Relaxed structures from a DFT study of iPrCpH adsorbed on α-cristobalite SiO2(101) with 4.9 single silanols per nm²

They can include metastable forms and reference structures, such as a clean host or a free molecule. Learned potentials proposed many of the starting structures, and made any amorphous part.

A slab (C8H28O64Si32), relaxed in r2SCAN+rVV10 with the first 40 atoms held:
132
Lattice="12.8567 0 0 -2.0524 12.6918 0 0 0 29" pbc="T T F"
H 7.08 2.814 5
H 3.353 5.987 5
H -0.375 9.16 5
H 8.755 12.333 5
H 1.73 0.184 5.474
H 10.859 3.357 5.474
H 7.132 6.53 5.474
H 3.405 9.703 5.474
O 5.86 1.102 6.332
O 2.133 4.275 6.332
O 11.262 7.448 6.332
O 7.535 10.621 6.332
Si 6.589 2.542 6.355
Si 2.862 5.715 6.355
Si -0.866 8.888 6.355
Si 8.264 12.061 6.355
Si 2.254 0.294 6.843
O 9.267 0.518 6.773
Si 11.383 3.467 6.843
O 5.539 3.691 6.773
Si 7.656 6.64 6.843
O 1.812 6.864 6.773
Si 3.929 9.813 6.843
O 10.941 10.037 6.773
O 0 2.816 6.898
O 9.129 5.989 6.898
O 5.402 9.162 6.898
O 1.675 12.335 6.898
Si 5.232 0.017 7.345
O 2.383 1.84 7.29
Si 1.505 3.19 7.345
O 11.512 5.013 7.29
Si 10.634 6.363 7.345
O 7.785 8.186 7.29
Si 6.907 9.536 7.345
O 4.058 11.358 7.29
O 7.806 2.577 7.414
O 4.078 5.75 7.414
O 0.351 8.923 7.414
O 9.48 12.096 7.414
Si 1.647 8.065 7.849
Si 9.105 1.717 7.853
O 10.407 2.673 7.864
Si 5.376 4.893 7.853
O 6.681 5.845 7.865
O 2.954 9.015 7.866
Si 10.782 11.24 7.851
O -0.774 12.196 7.862
O 5.272 0.655 8.824
O 1.544 3.831 8.823
O 10.625 6.987 8.837
O 6.951 10.162 8.829
O 8.91 1.13 9.346
O 1.412 7.496 9.341
O 5.168 4.336 9.358
O 10.61 10.675 9.353
O 0.064 2.16 10.201
O 5.498 8.482 10.223
O 1.791 11.647 10.224
Si 4.609 0.382 10.262
Si 0.862 3.568 10.254
O 9.192 5.343 10.302
Si 9.985 6.759 10.301
Si 6.289 9.899 10.273
O 3.577 1.579 10.594
O -0.154 4.772 10.594
O 5.258 11.103 10.59
O 8.989 7.971 10.673
Si 9.385 1.334 10.882
Si 5.637 4.515 10.897
Si 1.922 7.672 10.865
Si 11.09 10.894 10.885
O 3.393 7.032 11.021
O 10.866 0.738 11.118
O 7.106 3.898 11.125
O -0.296 10.28 11.134
O 9.484 2.9 11.255
O 5.738 6.07 11.336
Si 4.917 7.465 11.34
O 2.062 9.228 11.279
O -1.644 12.463 11.26
O 5.764 0.4 11.395
Si 12.407 1.133 11.353
O 2.013 3.558 11.393
Si 8.65 4.275 11.399
O 11.171 6.752 11.402
O 7.427 9.913 11.417
Si 1.256 10.625 11.372
Si 3.335 2.693 11.744
Si 5.032 12.219 11.743
O 8.349 0.531 11.833
O 4.592 3.709 11.842
Si -0.372 5.883 11.753
O 0.901 6.88 11.837
Si 8.784 9.114 11.816
O 10.034 10.137 11.832
O 5.095 8.273 12.739
O -0.239 1.855 12.804
O 1.498 11.328 12.826
O 8.791 4.886 12.896
H 2.41 11.295 13.15
H 3.304 1.035 13.247
H 0.654 1.79 13.169
O 3.006 1.949 13.155
H -0.467 4.199 13.221
O -0.657 5.144 13.175
H 9.677 5.124 13.193
H 5.035 10.571 13.238
O 4.693 11.47 13.151
O 8.696 8.509 13.307
H 3.311 5.627 13.623
H 4.936 7.822 13.591
H 7.926 8.004 13.593
H 6.057 5.262 13.766
H 2.434 7.826 14.418
H 1.258 6.532 14.649
C 3.304 5.846 14.703
C 5.932 5.53 14.82
C 2.234 6.9 14.964
H 1.967 4.189 15.102
C 4.676 6.316 15.077
H 3.668 3.743 15.189
H 8.075 6.153 15.275
C 7.028 6.416 15.314
C 2.954 4.534 15.418
H 5.921 4.572 15.357
C 5.035 7.485 15.67
C 6.487 7.546 15.812
H 2.179 7.139 16.029
H 4.355 8.264 15.991
H 7.025 8.377 16.249
H 2.934 4.686 16.499

A slab (C8H28O64Si32), relaxed in r2SCAN+rVV10 with the first 40 atoms held:
132
Lattice="12.8567 0 0 -2.0524 12.6918 0 0 0 29" pbc="T T F"
H 7.08 2.814 5
H 3.353 5.987 5
H -0.375 9.16 5
H 8.755 12.333 5
H 1.73 0.184 5.474
H 10.859 3.357 5.474
H 7.132 6.53 5.474
H 3.405 9.703 5.474
O 5.86 1.102 6.332
O 2.133 4.275 6.332
O 11.262 7.448 6.332
O 7.535 10.621 6.332
Si 6.589 2.542 6.355
Si 2.862 5.715 6.355
Si -0.866 8.888 6.355
Si 8.264 12.061 6.355
Si 2.254 0.294 6.843
O 9.267 0.518 6.773
Si 11.383 3.467 6.843
O 5.539 3.691 6.773
Si 7.656 6.64 6.843
O 1.812 6.864 6.773
Si 3.929 9.813 6.843
O 10.941 10.037 6.773
O 0 2.816 6.898
O 9.129 5.989 6.898
O 5.402 9.162 6.898
O 1.675 12.335 6.898
Si 5.232 0.017 7.345
O 2.383 1.84 7.29
Si 1.505 3.19 7.345
O 11.512 5.013 7.29
Si 10.634 6.363 7.345
O 7.785 8.186 7.29
Si 6.907 9.536 7.345
O 4.058 11.358 7.29
O 7.806 2.577 7.414
O 4.078 5.75 7.414
O 0.351 8.923 7.414
O 9.48 12.096 7.414
Si 1.647 8.065 7.848
Si 9.105 1.717 7.853
O 10.407 2.673 7.864
Si 5.376 4.893 7.853
O 6.681 5.845 7.865
O 2.954 9.015 7.866
Si 10.782 11.24 7.852
O -0.774 12.195 7.862
O 5.267 0.654 8.825
O 1.544 3.831 8.823
O 10.626 6.986 8.837
O 6.952 10.164 8.828
O 8.908 1.133 9.347
O 1.411 7.495 9.339
O 5.165 4.336 9.357
O 10.609 10.677 9.355
O 0.069 2.153 10.199
O 5.498 8.482 10.216
O 1.789 11.646 10.227
Si 4.607 0.381 10.265
Si 0.861 3.564 10.253
O 9.194 5.339 10.301
Si 9.986 6.755 10.301
Si 6.289 9.898 10.27
O 3.576 1.578 10.604
O -0.159 4.766 10.591
O 5.258 11.102 10.589
O 8.988 7.967 10.671
Si 9.384 1.335 10.884
Si 5.636 4.517 10.894
Si 1.921 7.67 10.863
Si 11.087 10.892 10.888
O 3.393 7.03 11.017
O 10.864 0.739 11.115
O 7.104 3.895 11.117
O -0.298 10.278 11.137
O 9.481 2.9 11.263
O 5.74 6.073 11.332
Si 4.916 7.466 11.335
O 2.06 9.226 11.279
O -1.649 12.459 11.269
O 5.764 0.399 11.396
Si 12.406 1.132 11.353
O 2.011 3.558 11.393
Si 8.646 4.275 11.399
O 11.17 6.746 11.404
O 7.427 9.91 11.414
Si 1.254 10.622 11.374
Si 3.334 2.698 11.748
Si 5.032 12.217 11.742
O 8.349 0.528 11.833
O 4.59 3.716 11.84
Si -0.372 5.877 11.752
O 0.9 6.875 11.832
Si 8.782 9.108 11.815
O 10.033 10.13 11.834
O 5.093 8.278 12.731
O -0.245 1.861 12.802
O 1.497 11.321 12.83
O 8.775 4.89 12.895
O 4.693 11.466 13.149
H 0.646 1.802 13.171
O 3.01 1.965 13.166
H -0.487 4.186 13.208
O -0.644 5.137 13.175
H 9.654 5.147 13.197
H 5.035 10.566 13.234
H 2.41 11.291 13.151
H 3.314 1.055 13.268
O 8.685 8.497 13.304
H 3.13 5.79 13.601
H 4.913 7.838 13.585
H 7.913 7.988 13.574
H 5.836 5.219 13.78
H 2.377 8.028 14.395
H 1.126 6.806 14.634
C 3.128 6 14.683
C 5.728 5.513 14.83
C 2.123 7.117 14.945
H 3.353 3.872 15.142
H 1.683 4.433 15.062
C 4.524 6.382 15.069
H 7.905 6.002 15.287
C 6.878 6.333 15.316
H 5.651 4.568 15.383
C 2.692 4.704 15.381
C 4.955 7.531 15.654
C 6.408 7.499 15.802
H 2.087 7.361 16.01
H 4.328 8.356 15.963
H 6.998 8.296 16.236
H 2.681 4.842 16.465

A slab (C8H28O64Si32), relaxed in r2SCAN+rVV10 with the first 40 atoms held:
132
Lattice="12.8567 0 0 -2.0524 12.6918 0 0 0 29" pbc="T T F"
H 7.08 2.814 5
H 3.353 5.987 5
H -0.375 9.16 5
H 8.755 12.333 5
H 1.73 0.184 5.474
H 10.859 3.357 5.474
H 7.132 6.53 5.474
H 3.405 9.703 5.474
O 5.86 1.102 6.332
O 2.133 4.275 6.332
O 11.262 7.448 6.332
O 7.535 10.621 6.332
Si 6.589 2.542 6.355
Si 2.862 5.715 6.355
Si -0.866 8.888 6.355
Si 8.264 12.061 6.355
Si 2.254 0.294 6.843
O 9.267 0.518 6.773
Si 11.383 3.467 6.843
O 5.539 3.691 6.773
Si 7.656 6.64 6.843
O 1.812 6.864 6.773
Si 3.929 9.813 6.843
O 10.941 10.037 6.773
O 0 2.816 6.898
O 9.129 5.989 6.898
O 5.402 9.162 6.898
O 1.675 12.335 6.898
Si 5.232 0.017 7.345
O 2.383 1.84 7.29
Si 1.505 3.19 7.345
O 11.512 5.013 7.29
Si 10.634 6.363 7.345
O 7.785 8.186 7.29
Si 6.907 9.536 7.345
O 4.058 11.358 7.29
O 7.806 2.577 7.414
O 4.078 5.75 7.414
O 0.351 8.923 7.414
O 9.48 12.096 7.414
Si 5.374 4.892 7.848
Si 9.105 1.719 7.854
O 10.407 2.674 7.865
O 6.681 5.842 7.866
Si 1.653 8.067 7.851
O 2.954 9.023 7.862
Si 10.779 11.236 7.852
O -0.776 12.193 7.864
O 5.27 0.664 8.82
O 1.49 3.825 8.831
O 10.676 6.992 8.828
O 6.935 10.174 8.827
O 5.137 4.317 9.339
O 10.588 10.643 9.343
O 8.911 1.154 9.358
O 1.485 7.501 9.352
O 9.197 5.342 10.233
O 5.511 8.488 10.246
O 1.736 11.693 10.204
Si 4.585 0.41 10.251
O 0.056 2.193 10.304
Si 0.847 3.608 10.295
Si 10.007 6.747 10.271
Si 6.278 9.915 10.272
O 3.569 1.617 10.583
O 8.987 7.962 10.58
O 5.252 11.115 10.613
O -0.147 4.824 10.663
Si 9.379 1.352 10.897
Si 5.646 4.497 10.863
Si 1.962 7.729 10.884
Si 11.067 10.862 10.876
O 7.117 3.856 11.022
O 10.845 0.736 11.145
O 3.428 7.109 11.145
O -0.313 10.261 11.12
O 2.089 9.3 11.249
O -1.683 12.431 11.225
O 9.481 2.914 11.303
Si 8.641 4.294 11.333
O 5.789 6.056 11.266
O 5.737 0.408 11.388
Si 12.393 1.112 11.4
O 2.04 3.613 11.387
O 11.141 6.758 11.418
Si 4.982 7.451 11.382
O 7.438 9.938 11.401
Si 1.229 10.66 11.351
Si 3.34 2.727 11.742
Si 8.762 9.069 11.741
Si 5.009 12.244 11.75
O 8.323 0.561 11.841
O 4.621 3.713 11.839
Si -0.353 5.962 11.81
O 0.898 6.983 11.831
O 10.026 10.073 11.835
O 8.819 5.055 12.762
O 5.228 8.126 12.847
O 1.441 11.375 12.805
O 12.579 1.702 12.899
O 3.003 1.978 13.149
O 8.43 8.309 13.146
H 3.247 1.047 13.217
H 0.624 1.903 13.181
H 8.785 7.415 13.234
H 6.142 8.096 13.163
H 2.339 11.327 13.162
O 4.669 11.528 13.174
O -0.45 5.351 13.298
H 5.018 10.641 13.315
H 6.569 2.405 13.526
H 8.729 4.474 13.541
H 11.599 4.915 13.592
H 6.351 5.009 13.957
H 8.957 1.881 14.272
H 5.206 2.178 14.616
C 6.292 2.264 14.575
H 11.416 2.801 14.744
C 9.169 2.777 14.841
H 6.728 1.325 14.918
H 4.976 4.611 14.986
C 6.059 4.741 14.975
C 10.515 3.28 15.103
C 6.756 3.447 15.419
C 8.248 3.59 15.416
H 6.305 5.579 15.63
H 8.697 5.696 15.74
C 10.431 4.407 15.838
C 8.989 4.704 16.109
H 11.252 5.017 16.188
H 6.453 3.261 16.46
H 8.768 4.721 17.183

A slab (C8H28O64Si32), relaxed in r2SCAN+rVV10 with the first 40 atoms held:
132
Lattice="12.8567 0 0 -2.0524 12.6918 0 0 0 29" pbc="T T F"
H 7.08 2.814 5
H 3.353 5.987 5
H -0.375 9.16 5
H 8.755 12.333 5
H 1.73 0.184 5.474
H 10.859 3.357 5.474
H 7.132 6.53 5.474
H 3.405 9.703 5.474
O 5.86 1.102 6.332
O 2.133 4.275 6.332
O 11.262 7.448 6.332
O 7.535 10.621 6.332
Si 6.589 2.542 6.355
Si 2.862 5.715 6.355
Si -0.866 8.888 6.355
Si 8.264 12.061 6.355
Si 2.254 0.294 6.843
O 9.267 0.518 6.773
Si 11.383 3.467 6.843
O 5.539 3.691 6.773
Si 7.656 6.64 6.843
O 1.812 6.864 6.773
Si 3.929 9.813 6.843
O 10.941 10.037 6.773
O 0 2.816 6.898
O 9.129 5.989 6.898
O 5.402 9.162 6.898
O 1.675 12.335 6.898
Si 5.232 0.017 7.345
O 2.383 1.84 7.29
Si 1.505 3.19 7.345
O 11.512 5.013 7.29
Si 10.634 6.363 7.345
O 7.785 8.186 7.29
Si 6.907 9.536 7.345
O 4.058 11.358 7.29
O 7.806 2.577 7.414
O 4.078 5.75 7.414
O 0.351 8.923 7.414
O 9.48 12.096 7.414
Si 5.374 4.892 7.848
Si 9.104 1.72 7.853
O 10.409 2.672 7.866
O 6.681 5.843 7.866
Si 1.653 8.067 7.851
O 2.954 9.023 7.862
Si 10.779 11.236 7.853
O -0.775 12.192 7.864
O 5.272 0.658 8.823
O 1.497 3.814 8.837
O 10.679 6.991 8.828
O 6.944 10.174 8.824
O 5.138 4.322 9.34
O 10.584 10.651 9.347
O 8.894 1.163 9.358
O 1.481 7.502 9.353
O 9.225 5.31 10.218
O 5.516 8.474 10.226
O 1.741 11.676 10.199
Si 4.588 0.394 10.253
O 0.063 2.169 10.302
Si 0.856 3.584 10.301
Si 10.017 6.726 10.271
Si 6.283 9.901 10.264
O 3.571 1.597 10.591
O 8.985 7.93 10.589
O 5.251 11.098 10.6
O -0.14 4.797 10.672
Si 9.363 1.344 10.896
Si 5.648 4.498 10.864
Si 1.959 7.721 10.886
Si 11.059 10.854 10.883
O 7.12 3.858 11.018
O 10.832 0.724 11.122
O 3.43 7.106 11.137
O -0.317 10.258 11.116
O 9.466 2.9 11.334
Si 8.643 4.293 11.337
O 5.788 6.054 11.278
O 2.081 9.289 11.263
O -1.699 12.419 11.258
O 5.738 0.386 11.393
Si 12.375 1.103 11.4
O 2.042 3.577 11.403
O 11.154 6.738 11.415
Si 4.982 7.451 11.373
O 7.439 9.918 11.395
Si 1.224 10.652 11.352
Si 8.759 9.045 11.742
Si 5.009 12.216 11.746
O 8.317 0.541 11.841
Si 3.356 2.707 11.752
O 4.628 3.705 11.834
Si -0.346 5.939 11.815
O 0.904 6.962 11.833
O 10.024 10.049 11.833
O 8.82 5.106 12.732
O 5.226 8.151 12.828
O 1.433 11.378 12.802
O 12.511 1.715 12.896
O 8.421 8.295 13.15
H 3.247 1.017 13.211
H 0.536 1.963 13.196
O 3.078 1.967 13.175
H 8.761 7.395 13.235
H 6.138 8.12 13.15
H 2.325 11.316 13.169
O 4.682 11.477 13.162
O -0.437 5.332 13.305
H 4.985 10.566 13.259
H 6.949 2.564 13.605
H 8.658 4.662 13.588
H 11.65 4.824 13.586
H 9.673 2.075 13.774
H 6.137 4.78 14.407
H 4.92 3.525 14.64
C 6.943 2.773 14.687
C 9.557 2.358 14.826
C 5.909 3.861 14.953
H 7.231 0.652 15.145
H 5.546 1.163 15.068
C 8.329 3.193 15.071
H 11.72 2.906 15.285
C 10.684 3.208 15.315
H 9.508 1.408 15.373
C 6.546 1.465 15.385
C 8.729 4.352 15.658
C 10.182 4.36 15.803
H 5.865 4.099 16.018
H 8.08 5.159 15.97
H 10.751 5.172 16.238
H 6.533 1.603 16.469
